Relaxed point defects in Rb3BiBr6 (Pnma)

Each is one defect in a periodic cell, named by the atoms that it adds and removes. Nearby atoms may have rearranged, and its site needn't be the most stable one. Unless it was free, the lattice is the bulk crystal's, which may come from another functional.

Br in place of one Rb atom (Bi16Br97Rb47, charge -2), relaxed in r2SCAN+rVV10:
160
Lattice="-13.1658 0 8.3971 -13.1658 0 -8.3971 0 -26.7087 0" pbc="T T T"
Bi -13.161 -13.323 -8.376
Rb -13.107 -17.562 -7.709
Br -14.801 -1.851 -7.242
Br -14.686 -11.469 -6.856
Br -11.748 -8.744 -6.056
Br -12.196 -14.582 -5.973
Br -11.664 -4.462 -6.011
Br -16.223 -17.819 -5.843
Br -12.539 -26.26 -5.716
Br -16.243 -22.239 -5.667
Br -12.912 -19.932 -5.348
Rb -15.752 -25.729 -4.935
Rb -15.134 -4.061 -4.873
Rb -12.046 -23.103 -4.794
Rb -15.294 -8.973 -4.84
Rb -15.452 -14.586 -4.658
Br -8.887 -24.89 -4.373
Bi -10.955 -6.641 -4.326
Bi -19.745 -13.311 -4.18
Br -17.468 -11.636 -4.189
Br -17.604 -1.775 -4.197
Bi -15.434 -20.009 -4.062
Br -8.824 -15.017 -4.061
Bi -6.575 -13.325 -4.15
Bi -19.877 -0.055 -4.049
Rb -6.8 -4.161 -3.666
Rb -10.835 -12.162 -3.647
Rb -19.873 -9.113 -3.607
Rb -6.704 -9.103 -3.634
Rb -19.894 -4.272 -3.615
Rb -10.729 -1.286 -3.593
Rb -10.966 -17.86 -3.522
Br -13.562 -6.626 -3.095
Br -4.794 -19.948 -2.9
Br -18.072 -19.999 -2.844
Br -5.011 -24.891 -2.692
Br -18.187 -15.072 -2.605
Br -5.03 -15.1 -2.57
Br -18.235 -24.993 -2.532
Br -10.211 -8.791 -2.531
Br -14.127 -1.416 -2.53
Br -14.598 -17.851 -2.354
Br -14.096 -12.064 -2.43
Br -10.177 -4.611 -2.442
Br -14.615 -21.996 -2.256
Br -3.783 -4.659 -1.908
Br -16.749 -4.632 -1.852
Br -7.526 -1.238 -1.87
Br -11.648 -24.788 -1.772
Br -20.666 -11.979 -1.752
Br -16.754 -8.809 -1.802
Br -3.624 -8.8 -1.802
Br -7.484 -11.961 -1.744
Br -7.946 -17.995 -1.627
Br -21.102 -17.715 -1.615
Br -20.49 -1.519 -1.609
Br -11.644 -15.232 -1.536
Br -7.806 -22.311 -1.418
Br -21.158 -22.19 -1.393
Br -7.044 -6.683 -1.253
Br -20.156 -6.678 -1.218
Br -11.296 -20.16 -1.083
Br -24.46 -19.887 -0.941
Rb -4.173 -1.209 -0.863
Rb -13.288 -9.119 -0.702
Rb -13.275 -4.203 -0.688
Rb -17.266 -1.238 -0.557
Rb -17.652 -17.563 -0.512
Rb -4.531 -17.605 -0.457
Rb -17.401 -12.098 -0.51
Rb -4.243 -12.08 -0.496
Br -24.066 -1.398 -0.5
Rb -17.666 -22.448 -0.433
Rb -4.378 -22.372 -0.431
Bi -13.086 -26.651 -0.208
Br -10.877 -11.676 -0.092
Br -24.067 -11.626 -0.057
Br -10.839 -1.671 -0.121
Br -15.362 -25 0.012
Bi -13.149 -13.371 -0.008
Bi -17.532 -6.671 -0.01
Bi -4.431 -6.663 -0.02
Br -2.443 -25.027 0.091
Bi -8.732 -20.141 0.145
Br -15.425 -14.995 0.085
Br -2.275 -14.982 0.117
Rb -21.893 -25.475 0.213
Br -24.872 -23.869 0.174
Bi -21.872 -19.885 0.188
Rb -8.906 -25.294 0.321
Rb -21.837 -4.117 0.431
Rb -8.916 -14.623 0.533
Rb -22.036 -14.539 0.501
Rb -21.799 -9.099 0.517
Rb -8.651 -9.117 0.488
Rb -8.574 -4.191 0.525
Rb -12.976 -22.477 0.713
Rb -12.992 -17.652 0.696
Br -14.913 -6.666 1.147
Br -1.791 -6.597 1.113
Br -19.184 -19.932 1.316
Br -6.131 -20.039 1.408
Br -14.662 -11.501 1.505
Br -14.53 -1.789 1.47
Br -18.769 -25.293 1.738
Br -18.311 -8.838 1.704
Br -5.187 -8.847 1.703
Br -18.321 -4.563 1.686
Br -5.193 -4.569 1.715
Br -22.652 -17.675 1.84
Br -18.81 -14.619 1.842
Br -5.664 -14.616 1.815
Br -5.861 -25.408 1.948
Br -9.52 -17.908 1.851
Br -12.013 -25.432 2.077
Br -9.562 -22.114 2.082
Br -11.708 -4.589 2.33
Br -22.515 -21.522 2.357
Br -16.074 -17.835 2.45
Br -12.198 -14.625 2.414
Br -11.749 -8.841 2.383
Br -16.045 -22.168 2.59
Br -21.359 -1.718 2.572
Br -21.314 -11.537 2.68
Br -8.156 -11.508 2.685
Br -8.26 -1.845 2.793
Br -8.355 -6.707 2.923
Br -21.504 -6.644 2.897
Br -12.691 -20.071 3.171
Rb -15.488 -25.667 3.542
Rb -15.247 -9.053 3.595
Rb -15.256 -4.199 3.596
Rb -19.553 -22.406 3.733
Rb -19.573 -17.535 3.67
Rb -6.449 -17.542 3.689
Rb -15.452 -14.621 3.74
Rb -6.53 -22.522 3.82
Br -17.644 -1.705 3.957
Bi -19.801 -26.587 4.096
Bi -10.974 -6.689 4.092
Br -8.847 -14.989 4.206
Br -17.46 -11.653 4.215
Rb -11.281 -1.395 4.33
Bi -15.314 -19.984 4.351
Br -8.984 -25.143 4.675
Rb -10.855 -12.125 4.742
Rb -10.997 -17.68 4.894
Rb -11.181 -22.49 5.347
Br -13.574 -6.652 5.336
Br -12.838 -25.313 5.544
Br -14.359 -1.767 5.77
Br -14.574 -17.719 5.945
Br -10.205 -8.789 5.919
Br -10.184 -4.586 5.862
Br -14.115 -12.037 5.98
Br -14.561 -21.797 6.278
Br -11.629 -15.133 6.882
Rb -13.327 -9.095 7.717
Rb -13.203 -4.143 7.719
Bi -13.127 -26.306 8.225

Br in place of one Rb atom (Bi16Br97Rb47, charge -1, atomic moments summing to 0.8 μB), relaxed in r2SCAN+rVV10:
160
Lattice="-13.1658 0 8.3971 -13.1658 0 -8.3971 0 -26.7087 0" pbc="T T T"
Bi -13.099 -26.238 -8.013
Rb -13.071 -17.601 -7.768
Br -14.889 -6.573 -7.272
Br -14.649 -1.847 -7.144
Br -14.687 -11.501 -6.89
Br -11.725 -8.75 -6.055
Br -12.191 -14.621 -6.007
Br -11.669 -4.453 -6.01
Br -16.226 -17.834 -5.874
Br -16.392 -22.106 -5.701
Br -12.931 -19.958 -5.4
Br -12.553 -25.77 -5.334
Rb -15.248 -8.999 -4.847
Rb -15.154 -4.082 -4.822
Rb -15.456 -14.556 -4.735
Rb -15.761 -25.289 -4.403
Bi -10.94 -6.641 -4.329
Br -8.862 -24.938 -4.212
Bi -6.574 -13.345 -4.191
Br -17.474 -11.622 -4.233
Rb -11.586 -22.697 -4.12
Bi -15.453 -19.968 -4.088
Br -8.817 -15.054 -4.142
Br -17.526 -1.602 -4.142
Bi -19.888 -0.045 -4.046
Rb -10.823 -12.172 -3.661
Rb -19.816 -4.262 -3.653
Rb -6.737 -4.172 -3.652
Rb -11.085 -17.766 -3.554
Rb -19.881 -9.118 -3.62
Rb -6.705 -9.122 -3.634
Rb -10.724 -1.278 -3.56
Br -13.549 -6.626 -3.095
Br -4.782 -19.987 -2.927
Br -18.076 -19.936 -2.858
Br -18.164 -15.093 -2.672
Br -4.938 -24.912 -2.645
Br -5.023 -15.138 -2.629
Br -14.098 -12.075 -2.451
Br -10.186 -8.78 -2.536
Br -10.16 -4.591 -2.453
Br -14.089 -1.388 -2.475
Br -14.606 -17.837 -2.367
Br -18.529 -24.952 -2.326
Br -14.669 -22.079 -2.332
Br -3.61 -4.54 -1.873
Br -20.666 -12.017 -1.794
Br -7.492 -12.007 -1.78
Br -16.772 -8.796 -1.825
Br -3.595 -8.771 -1.791
Br -16.748 -4.595 -1.848
Br -7.489 -1.273 -1.794
Br -7.996 -18.078 -1.736
Br -20.622 -1.569 -1.679
Br -11.613 -24.836 -1.571
Br -21.197 -22.115 -1.624
Br -21.146 -17.713 -1.639
Br -7.833 -22.351 -1.463
Br -11.614 -15.198 -1.537
Br -6.955 -6.652 -1.268
Br -11.338 -20.247 -1.235
Br -20.156 -6.661 -1.237
Br -24.49 -19.967 -1.083
Rb -13.281 -9.132 -0.729
Rb -13.256 -4.227 -0.674
Rb -4.168 -1.172 -0.693
Rb -17.393 -12.126 -0.568
Rb -4.222 -12.125 -0.562
Rb -17.666 -22.363 -0.461
Rb -4.362 -22.39 -0.461
Rb -4.544 -17.609 -0.498
Rb -17.696 -17.518 -0.496
Rb -17.422 -1.305 -0.458
Br -24.095 -1.327 -0.243
Br -15.432 -25.051 -0.098
Br -24.051 -11.652 -0.077
Br -10.882 -11.647 -0.091
Bi -13.142 -0.001 -0.111
Rb -21.787 -25.288 -0.008
Br -24.882 -23.828 -0.042
Bi -13.146 -13.356 -0.016
Bi -17.542 -6.678 -0.031
Bi -4.346 -6.614 -0.022
Br -10.862 -1.672 -0.043
Bi -8.773 -20.168 0.057
Bi -21.919 -19.929 0.075
Br -15.407 -15.013 0.076
Br -2.252 -15.022 0.056
Rb -8.915 -25.367 0.472
Br -2.461 -25.038 0.452
Rb -22.062 -14.613 0.509
Rb -8.918 -14.569 0.539
Rb -21.791 -9.101 0.505
Rb -8.621 -9.085 0.475
Rb -8.566 -4.211 0.498
Rb -21.822 -4.133 0.485
Rb -12.988 -17.656 0.648
Rb -13.022 -22.508 0.677
Br -14.908 -6.701 1.113
Br -6.193 -20.021 1.314
Br -19.25 -19.944 1.273
Br -14.679 -11.498 1.481
Br -14.649 -1.831 1.468
Br -18.303 -8.812 1.703
Br -5.138 -8.728 1.724
Br -18.321 -4.532 1.665
Br -5.118 -4.466 1.675
Br -18.801 -25.317 1.79
Br -9.564 -17.926 1.75
Br -22.716 -17.833 1.85
Br -18.807 -14.651 1.798
Br -5.648 -14.627 1.767
Br -5.849 -25.308 2.043
Br -9.608 -22.159 2.015
Br -22.444 -21.896 2.012
Br -12.195 -25.452 2.272
Br -16.069 -17.895 2.437
Br -12.199 -14.634 2.398
Br -11.731 -8.779 2.356
Br -11.711 -4.533 2.386
Br -16.077 -22.189 2.524
Br -8.139 -11.506 2.645
Br -21.322 -1.725 2.634
Br -21.306 -11.552 2.654
Br -8.152 -1.815 2.685
Br -8.335 -6.671 2.92
Br -21.486 -6.643 2.907
Br -12.708 -20.098 3.101
Rb -15.587 -25.581 3.424
Rb -15.271 -4.306 3.517
Rb -19.578 -17.561 3.632
Rb -6.478 -17.537 3.639
Rb -15.222 -9.076 3.601
Rb -19.559 -22.431 3.723
Rb -15.458 -14.616 3.693
Rb -6.575 -22.429 3.753
Br -17.588 -1.701 4.031
Bi -10.953 -6.68 4.095
Bi -19.783 -26.619 4.173
Br -8.836 -15.006 4.153
Bi -6.569 -13.316 4.176
Br -17.466 -11.659 4.2
Bi -15.316 -20.028 4.313
Rb -11.042 -1.47 4.445
Br -9.098 -25.218 4.656
Rb -10.83 -12.15 4.726
Rb -11.017 -17.68 4.811
Rb -11.291 -22.616 5.141
Br -13.552 -6.648 5.34
Br -14.305 -1.666 5.585
Br -13.132 -25.711 5.864
Br -14.572 -17.815 5.935
Br -10.192 -8.797 5.894
Br -10.157 -4.575 5.908
Br -14.099 -12.046 5.952
Br -14.572 -21.986 6.149
Br -11.624 -15.162 6.842
Rb -13.301 -9.113 7.715
Rb -13.164 -4.132 7.694
Bi -13.147 -13.343 8.382

Br in place of one Bi atom (Bi15Br97Rb48, charge +2), relaxed in r2SCAN+rVV10:
160
Lattice="-13.1658 0 8.3971 -13.1658 0 -8.3971 0 -26.7087 0" pbc="T T T"
Rb -12.954 -22.523 -7.818
Rb -12.953 -17.537 -7.815
Br -14.946 -6.676 -7.237
Br -14.543 -11.558 -6.728
Br -14.541 -1.79 -6.725
Br -12.025 -25.387 -5.965
Br -12.026 -14.671 -5.965
Br -11.744 -8.833 -5.96
Br -11.745 -4.519 -5.96
Br -16.222 -22.13 -5.911
Br -16.208 -17.919 -5.891
Br -12.83 -20.033 -5.5
Rb -15.324 -9.028 -4.769
Rb -15.325 -4.323 -4.77
Rb -15.426 -25.51 -4.675
Rb -15.426 -14.537 -4.681
Br -17.511 -11.655 -4.283
Br -17.51 -1.692 -4.286
Bi -10.997 -6.676 -4.245
Bi -6.506 -26.652 -4.085
Bi -15.404 -20.038 -4.15
Bi -6.503 -13.409 -4.083
Rb -11.381 -22.55 -3.83
Rb -11.386 -17.509 -3.831
Rb -11.127 -11.875 -3.841
Rb -11.13 -1.476 -3.842
Rb -6.815 -9.154 -3.57
Rb -19.921 -9.118 -3.578
Rb -19.921 -4.233 -3.579
Rb -6.816 -4.197 -3.57
Br -8.509 -24.422 -3.359
Br -8.512 -15.635 -3.363
Br -18.013 -20.033 -3.026
Br -13.606 -6.675 -3.006
Br -4.787 -20.028 -2.912
Br -18.211 -24.879 -2.717
Br -18.205 -15.18 -2.714
Br -4.798 -24.927 -2.646
Br -4.8 -15.14 -2.643
Br -14.533 -22.108 -2.391
Br -14.516 -18.004 -2.357
Br -14.246 -11.99 -2.385
Br -10.221 -8.742 -2.416
Br -10.223 -4.607 -2.417
Br -14.248 -1.36 -2.386
Br -8.369 -22.22 -1.929
Br -8.367 -17.835 -1.931
Br -21.138 -22.131 -1.753
Br -21.136 -17.928 -1.752
Br -20.664 -12.034 -1.841
Br -3.662 -8.836 -1.786
Br -3.663 -4.516 -1.785
Br -20.665 -1.317 -1.843
Br -7.451 -12.076 -1.739
Br -16.86 -8.773 -1.749
Br -16.861 -4.578 -1.75
Br -7.452 -1.276 -1.739
Br -11.696 -24.968 -1.613
Br -11.695 -15.095 -1.609
Br -24.497 -20.031 -1.165
Br -11.216 -20.025 -1.234
Br -7.01 -6.676 -1.219
Br -20.229 -6.676 -1.149
Rb -17.604 -22.455 -0.604
Rb -4.376 -22.476 -0.551
Rb -17.596 -17.611 -0.606
Rb -17.426 -12.141 -0.578
Rb -13.369 -9.089 -0.592
Rb -13.37 -4.261 -0.593
Rb -17.428 -1.211 -0.578
Rb -4.368 -17.588 -0.541
Br -8.828 -20.028 -0.308
Rb -4.231 -12.058 -0.288
Rb -4.231 -1.293 -0.287
Br -10.947 -11.59 -0.154
Br -10.949 -1.761 -0.153
Br -24.013 -11.694 -0.087
Br -24.016 -1.657 -0.088
Bi -26.275 -26.703 0.019
Br -15.424 -25.022 0.042
Bi -21.883 -20.03 -0.001
Br -15.42 -15.041 0.04
Bi -26.274 -13.355 0.017
Bi -13.195 -13.286 -0.022
Bi -4.409 -6.676 -0.005
Bi -13.196 -0.064 -0.023
Bi -17.634 -6.676 0.064
Rb -21.95 -25.38 0.173
Br -2.205 -25.007 0.198
Br -2.204 -15.051 0.195
Rb -21.949 -14.681 0.173
Rb -9.013 -25.609 0.586
Rb -12.942 -22.566 0.643
Rb -9.011 -14.45 0.589
Rb -21.772 -9.188 0.625
Rb -8.703 -9.04 0.588
Rb -8.705 -4.312 0.587
Rb -21.773 -4.165 0.623
Rb -12.935 -17.487 0.661
Br -6.485 -20.031 0.815
Br -19.231 -20.029 1.12
Br -15.002 -6.676 1.225
Br -14.766 -11.529 1.567
Br -14.764 -1.822 1.567
Br -5.703 -25.35 1.723
Br -9.543 -22.276 1.667
Br -9.535 -17.783 1.67
Br -5.699 -14.709 1.726
Br -5.198 -8.772 1.74
Br -5.199 -4.579 1.74
Br -18.849 -25.358 1.848
Br -22.564 -22.176 1.844
Br -22.565 -17.884 1.846
Br -18.846 -14.699 1.849
Br -18.361 -8.837 1.8
Br -18.363 -4.516 1.799
Br -12.172 -25.496 2.366
Br -16.039 -22.134 2.407
Br -16.04 -17.922 2.412
Br -12.169 -14.553 2.372
Br -11.772 -8.814 2.478
Br -11.773 -4.54 2.477
Br -8.167 -11.55 2.627
Br -8.169 -1.802 2.626
Br -21.406 -11.816 2.739
Br -21.408 -1.537 2.738
Br -12.74 -20.031 2.966
Br -21.547 -6.676 2.986
Br -8.382 -6.676 3.026
Rb -6.53 -22.471 3.506
Rb -19.366 -22.403 3.513
Rb -19.368 -17.655 3.513
Rb -6.522 -17.589 3.511
Rb -15.392 -25.514 3.608
Rb -15.393 -14.547 3.609
Rb -15.244 -9.052 3.654
Rb -15.244 -4.298 3.654
Bi -6.59 -26.702 4.136
Bi -6.587 -13.358 4.14
Br -8.86 -25.019 4.207
Bi -15.287 -20.03 4.227
Br -8.858 -15.041 4.209
Br -17.59 -11.708 4.178
Bi -10.993 -6.676 4.204
Br -17.593 -1.644 4.172
Rb -11.03 -22.405 4.723
Rb -11.027 -17.658 4.726
Rb -10.877 -12.067 4.708
Rb -10.879 -1.281 4.707
Br -13.593 -6.676 5.447
Br -14.531 -22.162 5.944
Br -14.528 -17.901 5.947
Br -10.197 -8.773 6.009
Br -10.199 -4.576 6.006
Br -14.174 -12.065 6.062
Br -14.176 -1.284 6.063
Br -11.679 -24.898 6.766
Br -11.677 -15.162 6.767
Rb -13.286 -9.141 7.788
Rb -13.288 -4.209 7.788

Br in place of one Bi atom (Bi15Br97Rb48, charge -2), loosely relaxed in r2SCAN+rVV10:
160
Lattice="-13.1658 0 8.3971 -13.1658 0 -8.3971 0 -26.7087 0" pbc="T T T"
Rb -13.035 -22.724 -7.845
Rb -13.08 -17.602 -7.821
Br -15.069 -6.891 -7.103
Br -14.75 -11.573 -6.864
Br -14.912 -2.101 -6.863
Br -11.778 -4.847 -6.095
Br -16.173 -17.879 -6.005
Br -12.251 -14.68 -5.988
Br -16.101 -22.118 -5.943
Br -11.748 -8.986 -5.863
Br -12.158 -24.992 -5.629
Br -12.786 -20.04 -5.469
Rb -15.386 -25.861 -5.269
Rb -15.492 -14.632 -4.688
Rb -15.196 -9.211 -4.657
Rb -15.394 -4.389 -4.719
Br -8.874 -15.03 -4.281
Bi -19.689 -26.672 -4.233
Bi -15.36 -20.015 -4.193
Bi -10.979 -6.75 -4.219
Br -8.731 -24.967 -4.101
Br -17.491 -11.696 -4.113
Br -17.589 -1.813 -4.072
Rb -10.995 -0.922 -3.788
Rb -11.189 -22.482 -3.652
Rb -11.107 -17.647 -3.684
Rb -10.848 -12.11 -3.692
Rb -19.885 -9.122 -3.562
Rb -6.733 -9.174 -3.547
Rb -20.05 -4.135 -3.483
Rb -6.712 -4.215 -3.436
Br -4.821 -19.984 -3.051
Br -17.997 -20.014 -3.029
Br -13.59 -6.737 -2.972
Br -17.938 -24.892 -2.874
Br -4.9 -24.797 -2.921
Br -18.235 -15.167 -2.666
Br -5.04 -15.177 -2.688
Br -14.573 -17.755 -2.55
Br -10.254 -4.584 -2.495
Br -14.092 -12.014 -2.426
Br -10.203 -8.866 -2.374
Br -14.187 -1.217 -2.401
Br -14.624 -21.955 -2.301
Br -7.984 -22.02 -1.881
Br -21.101 -22.108 -1.758
Br -21.149 -17.793 -1.782
Br -8.005 -17.772 -1.759
Br -7.545 -12.103 -1.792
Br -20.705 -12.046 -1.765
Br -3.663 -8.873 -1.766
Br -20.806 -1.127 -1.788
Br -16.806 -8.812 -1.743
Br -3.736 -4.725 -1.742
Br -16.876 -4.555 -1.654
Br -7.344 -1.206 -1.742
Br -11.622 -15.143 -1.583
Br -11.614 -24.836 -1.421
Br -11.398 -19.991 -1.21
Br -20.189 -6.692 -1.177
Br -7.093 -6.748 -1.17
Rb -13.344 -4.177 -0.707
Rb -3.97 -1.114 -0.705
Rb -17.715 -22.531 -0.571
Rb -4.497 -22.514 -0.575
Rb -17.623 -17.64 -0.638
Rb -4.494 -17.639 -0.611
Rb -13.285 -9.13 -0.571
Rb -17.457 -1.035 -0.557
Rb -17.452 -12.087 -0.483
Rb -4.301 -12.13 -0.52
Br -2.266 -24.964 -0.171
Bi -21.896 -19.963 -0.058
Bi -8.762 -19.992 -0.105
Br -10.927 -1.7 -0.135
Bi -13.22 -26.694 0.028
Br -15.451 -14.991 -0.015
Br -2.298 -15.03 0.036
Bi -0.022 -13.374 0.003
Bi -13.165 -13.35 -0.017
Br -24.081 -11.693 -0.03
Br -10.891 -11.689 -0.009
Bi -4.5 -6.799 0.089
Bi -17.586 -6.693 0.089
Br -15.427 -24.967 0.159
Rb -8.871 -25.569 0.485
Rb -22.448 -25.086 0.517
Rb -22.063 -14.583 0.482
Rb -8.913 -14.617 0.506
Rb -8.685 -4.226 0.539
Rb -13.054 -17.556 0.555
Rb -21.855 -9.077 0.591
Rb -8.734 -9.074 0.637
Rb -21.835 -4.285 0.608
Rb -13.01 -22.492 0.678
Br -23.71 -1.474 0.983
Br -6.159 -20.011 1.149
Br -19.274 -19.973 1.154
Br -14.951 -6.69 1.199
Br -14.75 -1.912 1.425
Br -14.702 -11.548 1.547
Br -19.103 -25.406 1.572
Br -9.482 -22.124 1.646
Br -5.599 -25.485 1.7
Br -22.701 -17.838 1.718
Br -5.271 -9.027 1.703
Br -9.549 -17.892 1.763
Br -18.819 -14.644 1.752
Br -5.662 -14.621 1.785
Br -18.361 -8.905 1.753
Br -22.632 -21.902 1.874
Br -5.296 -4.79 1.887
Br -18.374 -4.681 1.883
Br -12.189 -25.392 2.408
Br -16.089 -22.048 2.431
Br -16.157 -17.788 2.361
Br -12.236 -14.666 2.386
Br -11.755 -4.672 2.357
Br -11.772 -8.88 2.524
Br -21.301 -11.549 2.652
Br -8.169 -11.539 2.695
Br -8.15 -1.782 2.657
Br -21.276 -1.974 2.908
Br -12.752 -19.952 2.956
Br -21.512 -6.727 3.057
Br -8.394 -6.674 3.051
Rb -19.551 -22.489 3.477
Rb -6.302 -22.512 3.495
Rb -19.637 -17.567 3.541
Rb -6.456 -17.574 3.536
Rb -15.296 -9.089 3.631
Rb -15.477 -14.592 3.68
Rb -15.224 -4.27 3.656
Br -8.709 -24.875 4.036
Bi -19.669 -26.671 4.146
Br -8.878 -15.019 4.149
Bi -15.379 -19.911 4.168
Bi -19.761 -13.374 4.178
Bi -6.608 -13.349 4.209
Br -17.489 -11.702 4.225
Bi -11.006 -6.671 4.202
Br -17.46 -1.728 4.163
Rb -10.892 -22.284 4.713
Rb -10.874 -12.105 4.731
Rb -10.792 -0.913 4.659
Rb -11.094 -17.61 4.754
Rb -14.676 -25.118 4.929
Br -13.625 -6.758 5.409
Br -14.079 -1.718 5.641
Br -14.584 -17.705 5.846
Br -14.566 -21.811 6.039
Br -14.123 -12.061 5.985
Br -10.206 -8.812 5.999
Br -10.309 -4.551 6.005
Br -11.685 -24.771 6.562
Br -11.627 -15.162 6.855
Br -11.36 -20.001 7.22
Br -12.247 -1.449 7.617
Rb -13.304 -9.162 7.814
Rb -13.643 -4.39 7.865

Br in place of one Bi atom (Bi15Br97Rb48, charge -4), relaxed in r2SCAN+rVV10:
160
Lattice="-13.1658 0 8.3971 -13.1658 0 -8.3971 0 -26.7087 0" pbc="T T T"
Bi -13.306 -26.688 -8.303
Bi -13.305 -13.369 -8.304
Rb -13.073 -22.437 -7.695
Rb -13.069 -17.618 -7.69
Br -14.925 -6.676 -7.083
Br -14.913 -11.442 -6.94
Br -14.914 -1.907 -6.937
Br -16.158 -22.093 -6.033
Br -16.154 -17.964 -6.032
Br -12.539 -25.487 -5.897
Br -12.537 -14.566 -5.898
Br -11.735 -8.834 -5.913
Br -11.735 -4.519 -5.914
Br -12.729 -20.029 -5.294
Br -9.109 -25.174 -5.004
Br -9.11 -14.886 -4.996
Rb -15.212 -9.162 -4.645
Rb -15.213 -4.191 -4.645
Rb -15.625 -25.236 -4.392
Rb -15.622 -14.823 -4.385
Bi -15.369 -20.028 -4.177
Bi -10.926 -6.676 -4.221
Bi -19.806 -13.245 -4.013
Bi -19.807 -0.106 -4.014
Bi -6.72 -26.274 -3.923
Bi -6.718 -13.789 -3.919
Rb -10.785 -12.083 -3.859
Br -17.48 -11.64 -3.888
Br -17.483 -1.713 -3.894
Rb -10.79 -1.265 -3.861
Rb -6.681 -9.225 -3.496
Rb -6.681 -4.129 -3.494
Rb -10.495 -22.302 -3.367
Br -8.142 -20.033 -3.4
Rb -10.489 -17.759 -3.359
Rb -19.869 -9.062 -3.445
Rb -19.872 -4.29 -3.445
Br -18.046 -20.027 -3.066
Br -13.556 -6.676 -2.992
Br -13.986 -11.823 -2.571
Br -13.993 -1.528 -2.57
Br -14.79 -22.295 -2.499
Br -14.79 -17.765 -2.496
Br -10.162 -8.738 -2.403
Br -10.162 -4.614 -2.403
Br -18.491 -25.023 -2.317
Br -18.494 -15.037 -2.316
Br -7.677 -24.147 -1.974
Br -7.669 -15.918 -1.97
Br -21.161 -22.15 -1.829
Br -21.163 -17.904 -1.826
Br -11.633 -25.076 -1.742
Br -11.634 -14.985 -1.743
Br -7.511 -12.01 -1.673
Br -16.771 -8.751 -1.653
Br -16.772 -4.601 -1.653
Br -7.51 -1.343 -1.671
Br -20.754 -11.809 -1.613
Br -3.648 -8.82 -1.637
Br -3.647 -4.531 -1.635
Br -20.753 -1.543 -1.612
Br -11.848 -20.032 -1.369
Br -6.958 -6.676 -1.144
Br -20.184 -6.676 -1.015
Rb -4.218 -12.321 -0.742
Rb -4.218 -1.03 -0.741
Rb -4.865 -22.488 -0.552
Rb -17.63 -22.372 -0.573
Rb -17.631 -17.683 -0.568
Rb -4.846 -17.577 -0.555
Rb -13.287 -9.048 -0.582
Rb -13.289 -4.303 -0.582
Br -15.419 -25.17 -0.198
Br -15.419 -14.886 -0.199
Bi -13.135 -13.239 -0.166
Bi -13.136 -0.111 -0.166
Bi -21.991 -20.027 -0.051
Rb -17.676 -12.058 -0.104
Br -10.905 -11.502 -0.091
Br -10.907 -1.85 -0.095
Rb -17.667 -1.292 -0.119
Rb -21.796 -25.208 -0.035
Rb -21.799 -14.848 -0.031
Br -24.139 -11.722 0.102
Br -24.139 -1.628 0.104
Br -2.35 -24.967 0.19
Br -2.348 -15.09 0.192
Bi -17.538 -6.676 0.171
Bi -4.382 -6.676 0.155
Rb -12.83 -22.514 0.503
Rb -12.833 -17.547 0.501
Rb -8.582 -9.108 0.587
Rb -8.582 -4.243 0.587
Rb -8.988 -25.717 0.723
Rb -8.987 -14.346 0.723
Rb -21.817 -9.225 0.684
Rb -21.817 -4.128 0.684
Br -19.334 -20.03 1.149
Br -6.248 -20.027 1.128
Br -14.719 -11.406 1.416
Br -14.94 -6.676 1.376
Br -14.72 -1.945 1.418
Br -22.813 -22.143 1.622
Br -22.811 -17.916 1.627
Br -9.611 -22.607 1.705
Br -9.616 -17.456 1.704
Br -18.806 -25.29 1.884
Br -18.809 -14.778 1.886
Br -18.307 -8.817 1.864
Br -5.165 -8.763 1.909
Br -5.166 -4.59 1.909
Br -18.307 -4.535 1.864
Br -5.68 -25.499 2.051
Br -5.678 -14.559 2.052
Br -12.194 -25.658 2.278
Br -12.196 -14.404 2.277
Br -15.949 -22.165 2.35
Br -15.947 -17.894 2.355
Br -11.748 -8.814 2.524
Br -11.748 -4.538 2.523
Br -21.055 -11.577 2.809
Br -8.204 -11.405 2.846
Br -8.207 -1.945 2.847
Br -21.057 -1.78 2.815
Br -12.569 -20.03 2.921
Br -21.478 -6.676 3.042
Br -8.396 -6.676 3.073
Rb -15.425 -25.646 3.28
Rb -15.425 -14.411 3.278
Rb -6.682 -22.384 3.398
Rb -6.686 -17.671 3.398
Rb -19.473 -22.385 3.636
Rb -19.468 -17.681 3.643
Rb -15.288 -9.239 3.78
Rb -15.289 -4.113 3.78
Bi -15.137 -20.032 4.195
Br -17.621 -11.784 4.188
Bi -11.021 -6.676 4.243
Br -17.623 -1.568 4.191
Br -8.935 -25.227 4.53
Br -8.934 -14.832 4.525
Rb -11.062 -22.487 4.693
Rb -11.068 -17.569 4.692
Rb -10.925 -12.049 4.855
Rb -10.926 -1.3 4.86
Br -17.671 -20.035 5.449
Br -13.646 -6.675 5.443
Br -17.567 -24.874 5.54
Br -17.562 -15.187 5.54
Br -14.422 -22.166 5.903
Br -14.427 -17.902 5.912
Br -14.16 -11.988 5.96
Br -14.162 -1.362 5.962
Br -10.243 -8.745 6.091
Br -10.244 -4.606 6.091
Br -11.778 -24.887 6.939
Br -11.777 -15.171 6.939
Br -11.391 -20.028 7.139
Rb -13.326 -9.152 7.835
Rb -13.328 -4.198 7.836
